Relaxed surfaces of Mg2Co5B4 (Pbam)

Miller indices refer to the conventional cell with roughly a = 9.6 Å, b = 8.0 Å, c = 2.9 Å. A slab's termination, or an adsorbate's site, needn't be the most stable one. Unless it was free, the lattice is the bulk crystal's, which may come from another functional.

A (010) slab (16 B, 20 Co and 8 Mg atoms, net moment 13.8 μB), relaxed in r2SCAN:
44
Lattice="2.7808 0 0 0 9.2296 0 0 0 28.9917" pbc="T T F"
Mg 1.39 1.889 7.048
Co 0 4.21 7.468
B 1.39 8.188 7.475
Co 0 6.785 7.607
B 1.39 5.444 8.182
Co 0 0.024 8.297
B 1.39 3.786 8.843
Co 0 2.342 9.195
B 1.39 0.901 9.591
Mg 1.39 7.528 9.74
Co 0 5.068 9.844
Co 0 0.411 11.138
Mg 1.39 2.92 11.19
B 1.39 5.547 11.343
Co 0 7.007 11.749
B 1.39 8.398 12.196
Co 0 4.614 12.5
B 1.39 0.83 12.756
Co 0 2.224 13.215
B 1.39 3.687 13.658
Mg 1.39 6.3 13.789
Co 0 8.805 13.782
Mg 1.39 1.685 15.203
Co 0 4.19 15.21
B 1.39 8.302 15.333
Co 0 6.839 15.777
B 1.39 5.444 16.235
Co 0 -0.001 16.491
B 1.39 3.783 16.796
Co 0 2.393 17.243
B 1.39 0.933 17.648
Mg 1.39 7.535 17.801
Co 0 5.026 17.854
Co 0 0.454 19.148
Mg 1.39 2.914 19.251
B 1.39 5.516 19.401
Co 0 6.956 19.796
B 1.39 8.4 20.149
Co 0 4.639 20.695
B 1.39 0.829 20.81
Co 0 2.17 21.385
B 1.39 3.573 21.517
Co 0 8.824 21.523
Mg 1.39 6.503 21.944

A (110) slab (16 B, 20 Co and 8 Mg atoms, net moment 12.3 μB), relaxed in r2SCAN:
44
Lattice="2.7808 0 0 0 12.242 0 0 0 25.7732" pbc="T T F"
B 1.39 6.212 7.514
Mg 1.39 9.736 7.624
Co 0 4.811 7.66
B 1.39 0.665 7.765
Co 0 2.069 7.78
Co 0 7.407 8.25
B 1.39 3.465 8.36
Co 0 11.831 8.633
B 1.39 8.113 9.602
Mg 1.39 5.577 9.805
Co 0 9.606 9.759
Co 0 3.508 9.907
Mg 1.39 1.339 10.028
B 1.39 11.068 10.022
Co 0 7.348 10.91
B 1.39 3.547 11.366
Co 0 11.699 11.57
Mg 1.39 9.238 11.886
Co 0 2.166 12.008
B 1.39 6.582 12.141
Co 0 4.953 12.194
B 1.39 0.806 12.564
B 1.39 11.436 13.209
B 1.39 5.66 13.632
Co 0 7.289 13.579
Co 0 10.076 13.765
Mg 1.39 3.004 13.887
Co 0 0.543 14.203
B 1.39 8.695 14.407
Co 0 4.894 14.863
Mg 1.39 10.903 15.745
B 1.39 1.174 15.751
Co 0 8.734 15.866
Co 0 2.636 16.015
Mg 1.39 6.665 15.968
B 1.39 4.129 16.171
Co 0 0.411 17.14
B 1.39 8.777 17.413
Co 0 4.835 17.524
Co 0 10.173 17.993
B 1.39 11.577 18.009
Mg 1.39 2.506 18.15
Co 0 7.431 18.114
B 1.39 6.03 18.259

A (130) slab (32 B, 40 Co and 16 Mg atoms, net moment 26.8 μB), relaxed in r2SCAN with the first 30 atoms held:
88
Lattice="2.7808 0 0 0 28.8331 0 0 0 24.8039" pbc="T T F"
Co 0 15.182 10.963
Co 0 20.008 11.033
Co 0 7.489 11.074
Co 0 9.985 11.115
Co 0 24.401 11.115
Co 0 12.481 11.155
Co 0 28.795 11.197
Co 0 4.787 11.266
B 1.39 6.276 11.9
Mg 1.39 26.381 11.892
Mg 1.39 2.377 11.972
B 1.39 11.2 11.978
B 1.39 16.102 12.309
Co 0 17.624 12.318
B 1.39 19.09 12.365
B 1.39 20.85 12.439
Co 0 22.316 12.486
B 1.39 23.838 12.495
Mg 1.39 8.73 12.832
B 1.39 28.739 12.825
B 1.39 4.83 12.904
Mg 1.39 13.558 12.912
Co 0 6.319 13.537
Co 0 11.145 13.607
Co 0 27.459 13.649
Co 0 1.122 13.689
Co 0 3.617 13.73
Co 0 15.538 13.689
Co 0 19.931 13.771
Co 0 24.757 13.841
Co 0 6.675 7.076
B 1.39 5.23 7.315
B 1.39 8.023 7.618
Mg 1.39 26.56 7.622
Mg 1.39 2.148 7.667
B 1.39 17.601 7.948
B 1.39 22.764 8.062
Co 0 4.365 8.363
Co 0 16.295 8.397
Co 0 18.892 8.428
Co 0 21.391 8.46
Co 0 24.062 8.512
Co 0 0.003 8.684
Co 0 8.734 8.779
Co 0 13.726 8.924
Mg 1.39 11.212 9.179
B 1.39 15.115 9.275
B 1.39 20.104 9.318
Mg 1.39 6.34 9.379
B 1.39 24.962 9.738
Co 0 26.468 9.704
B 1.39 27.924 9.806
B 1.39 0.875 9.859
Co 0 2.351 9.854
B 1.39 3.852 9.865
B 1.39 8.762 10.287
Mg 1.39 17.6 10.251
B 1.39 13.696 10.354
Mg 1.39 22.371 10.376
Mg 1.39 17.568 14.428
B 1.39 26.244 14.45
B 1.39 2.345 14.517
Mg 1.39 22.34 14.552
B 1.39 7.255 14.939
Co 0 8.756 14.95
B 1.39 10.232 14.945
B 1.39 12.016 14.998
Co 0 13.471 15.1
B 1.39 14.978 15.066
Mg 1.39 4.766 15.425
B 1.39 19.836 15.486
B 1.39 24.824 15.529
Mg 1.39 28.727 15.625
Co 0 26.214 15.88
Co 0 2.373 16.025
Co 0 11.104 16.12
Co 0 15.878 16.292
Co 0 18.548 16.343
Co 0 6.742 16.441
Co 0 21.047 16.376
Co 0 23.645 16.407
B 1.39 17.176 16.742
B 1.39 22.339 16.856
Mg 1.39 8.958 17.137
B 1.39 3.083 17.186
Mg 1.39 13.38 17.182
B 1.39 5.876 17.489
Co 0 4.432 17.728

A (120) slab (24 B, 30 Co and 12 Mg atoms, net moment 20.5 μB), relaxed in r2SCAN with the first 27 atoms held:
66
Lattice="2.7808 0 0 0 20.1351 0 0 0 25.9176" pbc="T T F"
Mg 1.39 13.841 10.847
Co 0 0.137 10.884
Mg 1.39 2.632 11.344
Mg 1.39 9.042 11.385
Co 0 15.904 11.364
Co 0 11.537 11.845
Mg 1.39 17.967 11.882
B 1.39 5.184 11.955
Co 0 6.742 12.393
B 1.39 0.29 12.506
B 1.39 15.522 12.805
Co 0 4.086 12.929
Co 0 14.011 12.991
B 1.39 12.551 13.131
Co 0 1.606 13.208
B 1.39 10.797 13.284
Co 0 9.336 13.424
Co 0 19.261 13.487
B 1.39 7.825 13.61
B 1.39 2.922 13.909
Co 0 16.606 14.023
Mg 1.39 5.38 14.533
B 1.39 18.164 14.46
Co 0 11.811 14.57
Mg 1.39 14.305 15.031
Mg 1.39 0.581 15.071
Co 0 7.443 15.051
Mg 1.39 1.914 7.131
Mg 1.39 11.11 7.496
Co 0 4.147 7.674
Mg 1.39 6.227 8.103
Co 0 20.061 8.407
B 1.39 13.825 8.501
Co 0 15.155 8.913
B 1.39 3.844 9.01
B 1.39 8.753 9.01
Co 0 12.564 9.094
Co 0 2.329 9.301
Co 0 10.092 9.407
B 1.39 0.877 9.484
Co 0 17.755 9.59
B 1.39 19.202 9.578
Co 0 7.562 9.747
B 1.39 16.315 9.904
B 1.39 11.414 10.19
Co 0 4.904 10.328
B 1.39 6.453 10.764
Co 0 3.048 15.444
Mg 1.39 9.541 15.525
B 1.39 16.868 15.639
Co 0 18.44 16.076
B 1.39 11.95 16.217
B 1.39 7.025 16.5
Co 0 15.827 16.712
B 1.39 4.068 16.798
Co 0 5.56 16.793
B 1.39 2.253 16.986
Co 0 13.276 17.03
B 1.39 19.496 17.069
Co 0 0.722 17.229
Co 0 10.797 17.307
B 1.39 14.598 17.37
Co 0 8.199 17.504
Co 0 3.236 17.949
B 1.39 9.537 17.883
Mg 1.39 12.232 18.933
